Relaxed crystal structures

PbCu8Si3Se12 (P1), relaxed in r2SCANh:
{"group": "P1", "cell": {"a": 6.779, "b": 11.872, "c": 6.783, "alpha": 89.81, "beta": 108.65, "gamma": 89.99}, "sites": [["Cu", "1a", 0, 0.0856, 0], ["Cu", "1a", -0.0025, 0.9224, 0.5107], ["Cu", "1a", 0.5013, 0.6032, 0.0005], ["Cu", "1a", 0.499, 0.428, 0.4937], ["Cu", "1a", 0.0157, 0.2598, 0.5068], ["Cu", "1a", 0.018, 0.7664, 0.0059], ["Cu", "1a", 0.5084, 0.7649, 0.5061], ["Cu", "1a", 0.5183, 0.2497, 0.0031], ["Pb", "1a", 0.0337, 0.4234, 0.0251], ["Si", "1a", 0.0198, 0.6023, 0.516], ["Si", "1a", 0.5264, 0.9269, 0.0277], ["Si", "1a", 0.5263, 0.0951, 0.5276], ["Se", "1a", 0.4372, 0.4247, 0.1288], ["Se", "1a", 0.3738, 0.5964, 0.6198], ["Se", "1a", 0.8771, 0.9254, 0.1337], ["Se", "1a", 0.8785, 0.0932, 0.6268], ["Se", "1a", 0.3875, 0.0856, 0.1501], ["Se", "1a", 0.3905, 0.9344, 0.6516], ["Se", "1a", 0.8836, 0.6131, 0.1547], ["Se", "1a", 0.8807, 0.4354, 0.5997], ["Se", "1a", 0.3938, 0.2524, 0.6257], ["Se", "1a", 0.3899, 0.7729, 0.1298], ["Se", "1a", 0.8865, 0.7527, 0.6352], ["Se", "1a", 0.8843, 0.2415, 0.1422]]}

Cu16Si7As2Se23 (P1), relaxed in r2SCANh:
{"group": "P1", "cell": {"a": 10.864, "b": 11.722, "c": 7.849, "alpha": 89.96, "beta": 90.13, "gamma": 90.28}, "sites": [["Cu", "1a", 0, 0.0876, 0], ["Cu", "1a", 0.7547, 0.9166, 0.2532], ["Cu", "1a", 0.2542, 0.586, 0.2497], ["Cu", "1a", 0.0035, 0.4176, 0.5061], ["Cu", "1a", 0.5058, 0.0852, 0.5119], ["Cu", "1a", 0.2501, 0.9119, 0.7548], ["Cu", "1a", 0.7511, 0.5916, 0.7551], ["Cu", "1a", 0.5031, 0.413, -0.0017], ["Cu", "1a", 0.7547, 0.2497, 0.2654], ["Cu", "1a", 0.0056, 0.7445, 0.0082], ["Cu", "1a", 0.0089, 0.7573, 0.5075], ["Cu", "1a", 0.2588, 0.2456, 0.2572], ["Cu", "1a", 0.2674, 0.2523, 0.7554], ["Cu", "1a", 0.5103, 0.7538, 0.5128], ["Cu", "1a", 0.5038, 0.7565, 0.0077], ["Cu", "1a", 0.7568, 0.2435, 0.7635], ["As", "1a", 0.0055, 0.4177, 0.0283], ["Si", "1a", 0.7498, 0.5893, 0.2835], ["Si", "1a", 0.2545, 0.9159, 0.276], ["Si", "1a", 0.0046, 0.0845, 0.5293], ["Si", "1a", 0.507, 0.4179, 0.526], ["Si", "1a", 0.2594, 0.5835, 0.7667], ["Si", "1a", 0.7506, 0.9242, 0.7813], ["Si", "1a", 0.5115, 0.0853, 0.0174], ["Se", "1a", 0.137, 0.414, 0.2671], ["Se", "1a", 0.8814, 0.5876, 0.5061], ["Se", "1a", 0.3794, 0.9181, 0.5054], ["Se", "1a", 0.1335, 0.0861, 0.7549], ["Se", "1a", 0.6345, 0.4171, 0.752], ["Se", "1a", 0.3825, 0.5836, -0.0011], ["Se", "1a", 0.8837, 0.9149, 0.0049], ["Se", "1a", 0.6287, 0.0832, 0.2579], ["Se", "1a", 0.1238, 0.0778, 0.2719], ["Se", "1a", 0.8756, 0.9232, 0.5235], ["Se", "1a", 0.3821, 0.5826, 0.5137], ["Se", "1a", 0.1415, 0.4187, 0.7445], ["As", "1a", 0.625, 0.0842, 0.7632], ["Se", "1a", 0.3737, 0.9244, 0.0217], ["Se", "1a", 0.8633, 0.5861, 0.0263], ["Se", "1a", 0.6253, 0.4238, 0.2701], ["Se", "1a", 0.8865, 0.2427, 0.5127], ["Se", "1a", 0.1351, 0.7582, 0.2582], ["Se", "1a", 0.1344, 0.7371, 0.7589], ["Se", "1a", 0.3888, 0.2604, 0.5035], ["Se", "1a", 0.3862, 0.2404, 0.0114], ["Se", "1a", 0.6353, 0.7624, 0.763], ["Se", "1a", 0.6324, 0.7454, 0.2601], ["Se", "1a", 0.8763, 0.2532, 0.0159]]}

Cu16Sb2Si7Se23 (P1), relaxed in r2SCANh:
{"group": "P1", "cell": {"a": 10.921, "b": 11.827, "c": 7.87, "alpha": 90.31, "beta": 90.69, "gamma": 90.24}, "sites": [["Cu", "1a", 0, 0.0876, 0], ["Cu", "1a", 0.7675, 0.9223, 0.2645], ["Cu", "1a", 0.2792, 0.6095, 0.2602], ["Cu", "1a", 0.0206, 0.4315, 0.5134], ["Cu", "1a", 0.5083, 0.1062, 0.526], ["Cu", "1a", 0.2562, 0.9279, 0.7691], ["Cu", "1a", 0.7651, 0.6033, 0.7638], ["Cu", "1a", 0.5141, 0.4194, 1.012], ["Cu", "1a", 0.7532, 0.2537, 0.2452], ["Cu", "1a", 0.0274, 0.7428, 0.0257], ["Cu", "1a", 0.0233, 0.7639, 0.5218], ["Cu", "1a", 0.2638, 0.2588, 0.277], ["Cu", "1a", 0.2754, 0.2668, 0.7758], ["Cu", "1a", 0.5201, 0.7673, 0.5194], ["Cu", "1a", 0.5207, 0.7671, 0.018], ["Cu", "1a", 0.7804, 0.29, 0.6977], ["Sb", "1a", 0.0129, 0.3974, 0.0526], ["Si", "1a", 0.765, 0.5977, 0.289], ["Si", "1a", 0.2668, 0.9295, 0.2927], ["Si", "1a", 0.0172, 0.0947, 0.5306], ["Si", "1a", 0.5162, 0.4325, 0.5333], ["Si", "1a", 0.2716, 0.5964, 0.7852], ["Si", "1a", 0.7771, 0.9204, 0.7949], ["Si", "1a", 0.512, 0.0933, 0.0561], ["Se", "1a", 0.1643, 0.4388, 0.2858], ["Se", "1a", 0.894, 0.5972, 0.5161], ["Se", "1a", 0.3908, 0.9329, 0.5266], ["Se", "1a", 0.1398, 0.1022, 0.764], ["Se", "1a", 0.6413, 0.4346, 0.7613], ["Se", "1a", 0.4008, 0.5951, 1.0101], ["Se", "1a", 0.9013, 0.9079, 0.0236], ["Se", "1a", 0.6359, 0.0846, 0.2866], ["Se", "1a", 0.1345, 0.0889, 0.2761], ["Se", "1a", 0.8933, 0.9305, 0.5317], ["Se", "1a", 0.393, 0.596, 0.532], ["Se", "1a", 0.1481, 0.4345, 0.77], ["Sb", "1a", 0.6497, 0.1007, 0.7916], ["Se", "1a", 0.3828, 0.9327, 0.0381], ["Se", "1a", 0.8803, 0.5892, 0.0362], ["Se", "1a", 0.6376, 0.4335, 0.2802], ["Se", "1a", 0.9079, 0.2546, 0.4715], ["Se", "1a", 0.1521, 0.7715, 0.2777], ["Se", "1a", 0.149, 0.7492, 0.775], ["Se", "1a", 0.3962, 0.277, 0.5242], ["Se", "1a", 0.3934, 0.2503, 0.0347], ["Se", "1a", 0.6471, 0.7723, 0.7701], ["Se", "1a", 0.6451, 0.7521, 0.2727], ["Se", "1a", 0.8269, 0.2137, -0.0342]]}

Cu5GaSi2Se8 (P1), relaxed in r2SCANh:
{"group": "P1", "cell": {"a": 10.861, "b": 11.772, "c": 7.894, "alpha": 90.09, "beta": 90.03, "gamma": 90.01}, "sites": [["Cu", "1a", 0, 0.0876, 0], ["Cu", "1a", 0.7472, 0.9159, 0.2487], ["Cu", "1a", 0.2439, 0.5885, 0.2572], ["Cu", "1a", 0.0025, 0.4146, 0.4977], ["Cu", "1a", 0.4975, 0.0862, 0.4963], ["Cu", "1a", 0.2451, 0.914, 0.7483], ["Cu", "1a", 0.7468, 0.5837, 0.7483], ["Cu", "1a", 0.4997, 0.4121, 0.001], ["Cu", "1a", 0.754, 0.2554, 0.2542], ["Cu", "1a", 0.0005, 0.7464, 0.0065], ["Cu", "1a", -0.0013, 0.7539, 0.5075], ["Cu", "1a", 0.256, 0.2458, 0.2557], ["Cu", "1a", 0.2563, 0.2536, 0.7539], ["Cu", "1a", 0.4932, 0.7484, 0.5056], ["Ga", "1a", 0.5039, 0.7498, 0.0052], ["Cu", "1a", 0.7538, 0.2474, 0.753], ["Ga", "1a", 0.0005, 0.4097, 0.0274], ["Si", "1a", 0.7516, 0.5798, 0.2657], ["Si", "1a", 0.2425, 0.9172, 0.2783], ["Ga", "1a", 0.0003, 0.0913, 0.5286], ["Si", "1a", 0.5, 0.4144, 0.5254], ["Si", "1a", 0.2439, 0.5838, 0.7632], ["Si", "1a", 0.7531, 0.9204, 0.7726], ["Si", "1a", 0.5069, 0.0877, 0.0214], ["Se", "1a", 0.1354, 0.4152, 0.2577], ["Se", "1a", 0.8722, 0.5856, 0.4961], ["Se", "1a", 0.3737, 0.9175, 0.4984], ["Se", "1a", 0.1334, 0.0858, 0.7611], ["Se", "1a", 0.6252, 0.4155, 0.7513], ["Se", "1a", 0.3718, 0.5831, 0.0021], ["Se", "1a", 0.8758, 0.9156, -0.0001], ["Se", "1a", 0.6277, 0.0853, 0.2505], ["Se", "1a", 0.1247, 0.0781, 0.2584], ["Se", "1a", 0.8621, 0.918, 0.5207], ["Se", "1a", 0.3709, 0.5787, 0.5184], ["Se", "1a", 0.1264, 0.4223, 0.7592], ["Se", "1a", 0.62, 0.0786, 0.7641], ["Se", "1a", 0.3708, 0.9226, 0.0139], ["Se", "1a", 0.864, 0.5821, 0.0173], ["Se", "1a", 0.6176, 0.4223, 0.2678], ["Se", "1a", 0.8735, 0.2511, 0.5048], ["Se", "1a", 0.1263, 0.7595, 0.2581], ["Se", "1a", 0.1277, 0.7418, 0.757], ["Se", "1a", 0.3827, 0.2588, 0.5058], ["Se", "1a", 0.3822, 0.2388, 0.0058], ["Se", "1a", 0.6282, 0.7585, 0.7516], ["Se", "1a", 0.6271, 0.7426, 0.262], ["Se", "1a", 0.8723, 0.2512, 0.0045]]}

Cu14Hg3Si7Se24 (P1), relaxed in r2SCANh:
{"group": "P1", "cell": {"a": 11.022, "b": 11.891, "c": 7.952, "alpha": 89.68, "beta": 89.85, "gamma": 89.65}, "sites": [["Cu", "1a", 0, 0.0876, 0], ["Cu", "1a", 0.7675, 0.9171, 0.2483], ["Cu", "1a", 0.2544, 0.5976, 0.2672], ["Cu", "1a", 0.0116, 0.4173, 0.5081], ["Hg", "1a", 0.4934, 0.0862, 0.4956], ["Cu", "1a", 0.2355, 0.9174, 0.7617], ["Cu", "1a", 0.7587, 0.591, 0.751], ["Cu", "1a", 0.5077, 0.4125, 0.0005], ["Cu", "1a", 0.7541, 0.2608, 0.2542], ["Cu", "1a", 0.0062, 0.7374, 0.0071], ["Cu", "1a", 0.0107, 0.7538, 0.5086], ["Cu", "1a", 0.2631, 0.2502, 0.2609], ["Cu", "1a", 0.26, 0.2636, 0.7663], ["Cu", "1a", 0.5043, 0.754, 0.502], ["Hg", "1a", 0.5251, 0.7311, -0.0036], ["Cu", "1a", 0.764, 0.2596, 0.7419], ["Hg", "1a", 0.0087, 0.3907, 0.0662], ["Si", "1a", 0.7643, 0.5914, 0.2712], ["Si", "1a", 0.2437, 0.9207, 0.2724], ["Si", "1a", 0.0068, 0.0957, 0.5272], ["Si", "1a", 0.5145, 0.428, 0.5272], ["Si", "1a", 0.2513, 0.5808, 0.7661], ["Si", "1a", 0.7667, 0.9244, 0.7771], ["Si", "1a", 0.5024, 0.0864, 0.0269], ["Se", "1a", 0.1585, 0.4229, 0.2908], ["Se", "1a", 0.8861, 0.5868, 0.5003], ["Se", "1a", 0.3617, 0.906, 0.5072], ["Se", "1a", 0.1325, 0.0956, 0.7519], ["Se", "1a", 0.6365, 0.4236, 0.7535], ["Se", "1a", 0.3688, 0.5719, 1.0054], ["Se", "1a", 0.8906, 0.9123, -0.0014], ["Se", "1a", 0.6401, 0.0829, 0.2386], ["Se", "1a", 0.1254, 0.086, 0.2686], ["Se", "1a", 0.8836, 0.9312, 0.5213], ["Se", "1a", 0.3853, 0.5875, 0.524], ["Se", "1a", 0.1341, 0.4283, 0.7607], ["Se", "1a", 0.6325, 0.0812, 0.7838], ["Se", "1a", 0.3663, 0.9321, 0.0217], ["Se", "1a", 0.8637, 0.586, 0.0227], ["Se", "1a", 0.6289, 0.4319, 0.2719], ["Se", "1a", 0.8868, 0.249, 0.498], ["Se", "1a", 0.1317, 0.7639, 0.255], ["Se", "1a", 0.1348, 0.7396, 0.7608], ["Se", "1a", 0.3864, 0.2788, 0.5167], ["Se", "1a", 0.3886, 0.2433, 0.0132], ["Se", "1a", 0.6512, 0.7704, 0.7275], ["Se", "1a", 0.6454, 0.7512, 0.2771], ["Se", "1a", 0.8618, 0.2393, 0.0007]]}

Cu8OsSi3Se12 (P1), relaxed in r2SCANh:
{"group": "P1", "cell": {"a": 6.668, "b": 11.733, "c": 6.698, "alpha": 89.92, "beta": 108.47, "gamma": 90.16}, "sites": [["Cu", "1a", 0, 0.0876, 0], ["Cu", "1a", 0.0048, 0.9145, 0.505], ["Cu", "1a", 0.5085, 0.5884, 0.0004], ["Cu", "1a", 0.512, 0.418, 0.4965], ["Cu", "1a", 0.0129, 0.2568, 0.4979], ["Cu", "1a", 0.0128, 0.7502, 0.0018], ["Cu", "1a", 0.5124, 0.7559, 0.5022], ["Cu", "1a", 0.5232, 0.246, 0.0029], ["Os", "1a", 0.0317, 0.4216, 0.0172], ["Si", "1a", 0.0238, 0.5868, 0.5159], ["Si", "1a", 0.5314, 0.9174, 0.0251], ["Si", "1a", 0.5326, 0.0875, 0.5259], ["Se", "1a", 0.3991, 0.4151, 0.1234], ["Se", "1a", 0.3815, 0.5863, 0.62], ["Se", "1a", 0.8869, 0.9177, 0.1266], ["Se", "1a", 0.8881, 0.0873, 0.6232], ["Se", "1a", 0.3939, 0.0795, 0.1479], ["Se", "1a", 0.3956, 0.9248, 0.6479], ["Se", "1a", 0.8936, 0.5833, 0.1414], ["Se", "1a", 0.8954, 0.4228, 0.6407], ["Se", "1a", 0.3955, 0.2443, 0.625], ["Se", "1a", 0.3925, 0.761, 0.1251], ["Se", "1a", 0.8917, 0.7428, 0.6275], ["Se", "1a", 0.8977, 0.2577, 0.1287]]}

Cu5InSi2Se8 (P1), relaxed in r2SCANh:
{"group": "P1", "cell": {"a": 11.067, "b": 11.851, "c": 7.926, "alpha": 90.11, "beta": 89.99, "gamma": 89.95}, "sites": [["Cu", "1a", 0, 0.0876, 0], ["Cu", "1a", 0.751, 0.9198, 0.2469], ["Cu", "1a", 0.2421, 0.5926, 0.2682], ["Cu", "1a", 0.0004, 0.4189, 0.4981], ["Cu", "1a", 0.5, 0.0869, 0.4995], ["Cu", "1a", 0.2427, 0.9147, 0.7435], ["Cu", "1a", 0.7511, 0.5873, 0.7473], ["Cu", "1a", 0.5047, 0.4171, 0.0042], ["Cu", "1a", 0.747, 0.2584, 0.2538], ["Cu", "1a", 0.0041, 0.7497, 0.0084], ["Cu", "1a", 1.0045, 0.7573, 0.5087], ["Cu", "1a", 0.2674, 0.2486, 0.2595], ["Cu", "1a", 0.2671, 0.2566, 0.7582], ["Cu", "1a", 0.4929, 0.7533, 0.5089], ["In", "1a", 0.504, 0.7488, 0.0097], ["Cu", "1a", 0.7472, 0.2498, 0.7543], ["In", "1a", 0.0025, 0.4081, 0.0305], ["Si", "1a", 0.7553, 0.585, 0.2732], ["Si", "1a", 0.2459, 0.9219, 0.2777], ["In", "1a", 0.0035, 0.1006, 0.5308], ["Si", "1a", 0.504, 0.4195, 0.5293], ["Si", "1a", 0.2454, 0.5839, 0.7617], ["Si", "1a", 0.7557, 0.9224, 0.7728], ["Si", "1a", 0.5092, 0.0907, 0.0251], ["Se", "1a", 0.1456, 0.4149, 0.2759], ["Se", "1a", 0.8783, 0.5901, 0.4993], ["Se", "1a", 0.3742, 0.9209, 0.4998], ["Se", "1a", 0.145, 0.0908, 0.7773], ["Se", "1a", 0.6274, 0.4224, 0.7549], ["Se", "1a", 0.3629, 0.5748, 0.0056], ["Se", "1a", 0.8777, 0.9166, 0.9996], ["Se", "1a", 0.628, 0.0853, 0.2538], ["Se", "1a", 0.1349, 0.0832, 0.2491], ["Se", "1a", 0.8621, 0.9171, 0.5216], ["Se", "1a", 0.3755, 0.5831, 0.5217], ["Se", "1a", 0.1345, 0.4225, 0.7478], ["Se", "1a", 0.6208, 0.078, 0.7662], ["Se", "1a", 0.3679, 0.9328, 0.0166], ["Se", "1a", 0.8607, 0.5913, 0.0216], ["Se", "1a", 0.6197, 0.4304, 0.2707], ["Se", "1a", 0.8626, 0.2653, 0.5052], ["Se", "1a", 0.13, 0.7651, 0.2585], ["Se", "1a", 0.1307, 0.7418, 0.7591], ["Se", "1a", 0.3919, 0.2623, 0.5103], ["Se", "1a", 0.3916, 0.2444, 0.0097], ["Se", "1a", 0.6358, 0.7623, 0.7428], ["Se", "1a", 0.6357, 0.7463, 0.2789], ["Se", "1a", 0.8631, 0.2423, 0.0053]]}

Cu5InSi2Se8 (P1), relaxed in r2SCANh:
{"group": "P1", "cell": {"a": 6.796, "b": 11.881, "c": 13.612, "alpha": 90, "beta": 108.78, "gamma": 90.01}, "sites": [["Cu", "1a", 0, 0.0876, 0.003], ["Cu", "1a", 0.002, 0.9231, 0.2492], ["Cu", "1a", 0.4988, 0.5875, 0.0033], ["Cu", "1a", 0.5012, 0.4149, 0.2514], ["Cu", "1a", 0.0096, 0.2524, 0.2562], ["Cu", "1a", 0.0158, 0.7442, 0.0031], ["Cu", "1a", 0.4875, 0.757, 0.2544], ["Cu", "1a", 0.5136, 0.2471, 0.0005], ["Cu", "1a", 0.0095, 0.0969, 0.5015], ["Cu", "1a", 0.006, 0.9196, 0.7641], ["Cu", "1a", 0.496, 0.5835, 0.5001], ["Cu", "1a", 0.4976, 0.4164, 0.7559], ["Cu", "1a", 0.0135, 0.2565, 0.751], ["In", "1a", 0.0154, 0.7574, 0.5009], ["Cu", "1a", 0.5163, 0.7552, 0.7601], ["Cu", "1a", 0.5162, 0.2557, 0.5038], ["In", "1a", 0.0396, 0.4104, 0.0204], ["Si", "1a", 0.0252, 0.5849, 0.2598], ["In", "1a", 0.5389, 0.9174, 0.0216], ["Si", "1a", 0.5223, 0.0977, 0.2617], ["Si", "1a", 0.0315, 0.4156, 0.508], ["Si", "1a", 0.0289, 0.5864, 0.7704], ["Si", "1a", 0.5176, 0.9303, 0.5066], ["Si", "1a", 0.5265, 0.0878, 0.7644], ["Se", "1a", 0.4262, 0.4155, 0.0693], ["Se", "1a", 0.3764, 0.5848, 0.3154], ["Se", "1a", 0.9261, 0.9145, 0.0678], ["Se", "1a", 0.875, 0.0854, 0.3166], ["Se", "1a", 0.3809, 0.4197, 0.5674], ["Se", "1a", 0.379, 0.588, 0.8143], ["Se", "1a", 0.8757, 0.9339, 0.5727], ["Se", "1a", 0.8786, 0.0915, 0.814], ["Se", "1a", 0.3832, 0.0946, 0.0845], ["Se", "1a", 0.3899, 0.9294, 0.3253], ["Se", "1a", 0.8839, 0.5904, 0.0835], ["Se", "1a", 0.891, 0.4252, 0.3248], ["Se", "1a", 0.3943, 0.0869, 0.5732], ["Se", "1a", 0.3853, 0.9276, 0.8114], ["Se", "1a", 0.887, 0.5739, 0.5756], ["Se", "1a", 0.8821, 0.4265, 0.8108], ["Se", "1a", 0.3883, 0.248, 0.3195], ["Se", "1a", 0.3819, 0.7448, 0.0725], ["Se", "1a", 0.8754, 0.7468, 0.3031], ["Se", "1a", 0.8786, 0.2421, 0.0736], ["Se", "1a", 0.3893, 0.2425, 0.8145], ["Se", "1a", 0.4212, 0.7647, 0.569], ["Se", "1a", 0.8917, 0.7435, 0.8162], ["Se", "1a", 0.8929, 0.2658, 0.563]]}

Cu5GaSi2Se8 (P1), relaxed in r2SCANh:
{"group": "P1", "cell": {"a": 6.713, "b": 11.794, "c": 13.431, "alpha": 89.95, "beta": 108.35, "gamma": 90}, "sites": [["Cu", "1a", 0, 0.0876, 0.003], ["Cu", "1a", -0.0046, 0.919, 0.2488], ["Cu", "1a", 0.5004, 0.5877, 0.0056], ["Cu", "1a", 0.4969, 0.4125, 0.2487], ["Cu", "1a", 0.005, 0.2512, 0.2495], ["Cu", "1a", 0.0126, 0.7466, 0.0047], ["Cu", "1a", 0.4936, 0.7553, 0.2511], ["Cu", "1a", 0.5094, 0.2468, 0.0024], ["Cu", "1a", 0.0051, 0.0907, 0.502], ["Cu", "1a", 0.0078, 0.9161, 0.7593], ["Cu", "1a", 0.4972, 0.5844, 0.5007], ["Cu", "1a", 0.5014, 0.4144, 0.7552], ["Cu", "1a", 0.0106, 0.2577, 0.7534], ["Ga", "1a", 0.0081, 0.7503, 0.4975], ["Cu", "1a", 0.5083, 0.7549, 0.7584], ["Cu", "1a", 0.513, 0.2492, 0.5017], ["Ga", "1a", 0.0346, 0.4126, 0.0197], ["Si", "1a", 0.0261, 0.5812, 0.2587], ["Ga", "1a", 0.5346, 0.9157, 0.0205], ["Si", "1a", 0.52, 0.0927, 0.2578], ["Si", "1a", 0.0294, 0.4143, 0.5065], ["Si", "1a", 0.0281, 0.5861, 0.7721], ["Si", "1a", 0.5091, 0.9226, 0.5038], ["Si", "1a", 0.5267, 0.0845, 0.7666], ["Se", "1a", 0.3983, 0.4156, 0.0638], ["Se", "1a", 0.3788, 0.5837, 0.3138], ["Se", "1a", 0.8991, 0.9157, 0.0644], ["Se", "1a", 0.8746, 0.0851, 0.3147], ["Se", "1a", 0.3816, 0.4165, 0.5651], ["Se", "1a", 0.3791, 0.5857, 0.8142], ["Se", "1a", 0.8737, 0.9172, 0.5657], ["Se", "1a", 0.8799, 0.0876, 0.8116], ["Se", "1a", 0.3855, 0.0845, 0.0776], ["Se", "1a", 0.384, 0.9251, 0.3214], ["Se", "1a", 0.8868, 0.5839, 0.0794], ["Se", "1a", 0.8873, 0.4218, 0.3218], ["Se", "1a", 0.3924, 0.0808, 0.5735], ["Se", "1a", 0.3891, 0.9252, 0.8209], ["Se", "1a", 0.8883, 0.5781, 0.5725], ["Se", "1a", 0.8855, 0.4259, 0.8194], ["Se", "1a", 0.3843, 0.2437, 0.3158], ["Se", "1a", 0.3845, 0.7535, 0.0671], ["Se", "1a", 0.8801, 0.7437, 0.3101], ["Se", "1a", 0.8806, 0.2523, 0.0651], ["Se", "1a", 0.3879, 0.2411, 0.8138], ["Se", "1a", 0.3922, 0.76, 0.5664], ["Se", "1a", 0.8858, 0.7436, 0.8154], ["Se", "1a", 0.8909, 0.2636, 0.5639]]}

Cu5InSi2Se8 (P1), relaxed in HSEsol:
{"group": "P1", "cell": {"a": 10.985, "b": 11.779, "c": 7.876, "alpha": 90.11, "beta": 89.96, "gamma": 89.96}, "sites": [["Cu", "1a", 0, 0.0876, 0], ["Cu", "1a", 0.7512, 0.9197, 0.2475], ["Cu", "1a", 0.2432, 0.5934, 0.2685], ["Cu", "1a", 0.0003, 0.4199, 0.4985], ["Cu", "1a", 0.5004, 0.0877, 0.5002], ["Cu", "1a", 0.2443, 0.915, 0.7449], ["Cu", "1a", 0.7513, 0.5881, 0.7483], ["Cu", "1a", 0.505, 0.4173, 0.0047], ["Cu", "1a", 0.7469, 0.259, 0.2546], ["Cu", "1a", 0.0042, 0.7492, 0.0088], ["Cu", "1a", 0.0047, 0.7586, 0.5094], ["Cu", "1a", 0.2675, 0.2485, 0.26], ["Cu", "1a", 0.2671, 0.2577, 0.7587], ["Cu", "1a", 0.4929, 0.7535, 0.5096], ["In", "1a", 0.504, 0.7494, 0.0104], ["Cu", "1a", 0.747, 0.2499, 0.7549], ["In", "1a", 0.0028, 0.4083, 0.0316], ["Si", "1a", 0.7553, 0.5852, 0.2741], ["Si", "1a", 0.2461, 0.9226, 0.2781], ["In", "1a", 0.0038, 0.1008, 0.532], ["Si", "1a", 0.5042, 0.4201, 0.53], ["Si", "1a", 0.2456, 0.5842, 0.7625], ["Si", "1a", 0.7556, 0.9228, 0.7738], ["Si", "1a", 0.5093, 0.0908, 0.0261], ["Se", "1a", 0.1462, 0.4155, 0.2764], ["Se", "1a", 0.8787, 0.591, 0.5003], ["Se", "1a", 0.3748, 0.9215, 0.5002], ["Se", "1a", 0.1457, 0.0911, 0.7779], ["Se", "1a", 0.6281, 0.4229, 0.7557], ["Se", "1a", 0.3635, 0.5753, 0.0063], ["Se", "1a", 0.8783, 0.9165, 1.0004], ["Se", "1a", 0.6287, 0.0855, 0.2546], ["Se", "1a", 0.1343, 0.0838, 0.2497], ["Se", "1a", 0.8619, 0.9179, 0.522], ["Se", "1a", 0.3756, 0.5831, 0.5225], ["Se", "1a", 0.134, 0.4228, 0.7487], ["Se", "1a", 0.6203, 0.078, 0.7674], ["Se", "1a", 0.3679, 0.9333, 0.0175], ["Se", "1a", 0.8608, 0.591, 0.022], ["Se", "1a", 0.6195, 0.431, 0.2718], ["Se", "1a", 0.8629, 0.2656, 0.5057], ["Se", "1a", 0.1302, 0.7656, 0.2588], ["Se", "1a", 0.131, 0.7423, 0.7595], ["Se", "1a", 0.3919, 0.2628, 0.5105], ["Se", "1a", 0.3914, 0.2447, 0.01], ["Se", "1a", 0.6355, 0.7627, 0.7435], ["Se", "1a", 0.6355, 0.7466, 0.2794], ["Se", "1a", 0.8633, 0.2428, 0.0057]]}

Cu5InSi2Se8 (C2), relaxed in r2SCANh:
{"group": "C2", "cell": {"a": 7.912, "b": 33.091, "c": 7.91, "beta": 90.02}, "sites": [["In", "2a", 0, 0, 0], ["In", "2a", 0, 0.6666, 0], ["In", "2b", 0, 0.8332, 0.5], ["Cu", "2a", 0, 0.4972, 0], ["Cu", "2b", 0, 0.5, 0.5], ["Cu", "2b", 0, 0.0027, 0.5], ["Cu", "2a", 0, 0.1637, 0], ["Cu", "2b", 0, 0.1667, 0.5], ["Cu", "2b", 0, 0.6695, 0.5], ["Cu", "2a", 0, 0.3337, 0], ["Cu", "2b", 0, 0.3304, 0.5], ["Cu", "2a", 0, 0.8359, 0], ["Cu", "4c", 0.2393, 0.083, 0.2601], ["Cu", "4c", 0.2398, 0.2503, 0.7392], ["Cu", "4c", 0.2395, 0.4169, 0.239], ["Si", "4c", 0.2407, 0.0833, 0.7415], ["Si", "4c", 0.2415, 0.2499, 0.2589], ["Si", "4c", 0.2421, 0.4166, 0.7591], ["Se", "4c", 0.2667, 0.0454, 0.9909], ["Se", "4c", 0.2522, 0.0419, 0.5133], ["Se", "4c", 0.0088, 0.9545, 0.2665], ["Se", "4c", 0.4862, 0.958, 0.2521], ["Se", "4c", 0.7672, 0.2118, 0.9907], ["Se", "4c", 0.7522, 0.2088, 0.5122], ["Se", "4c", 0.5096, 0.1213, 0.2673], ["Se", "4c", 0.9879, 0.1244, 0.2524], ["Se", "4c", 0.767, 0.3786, 0.4908], ["Se", "4c", 0.7517, 0.3754, 0.0123], ["Se", "4c", 0.5093, 0.2878, 0.7667], ["Se", "4c", 0.9867, 0.2913, 0.7526]]}
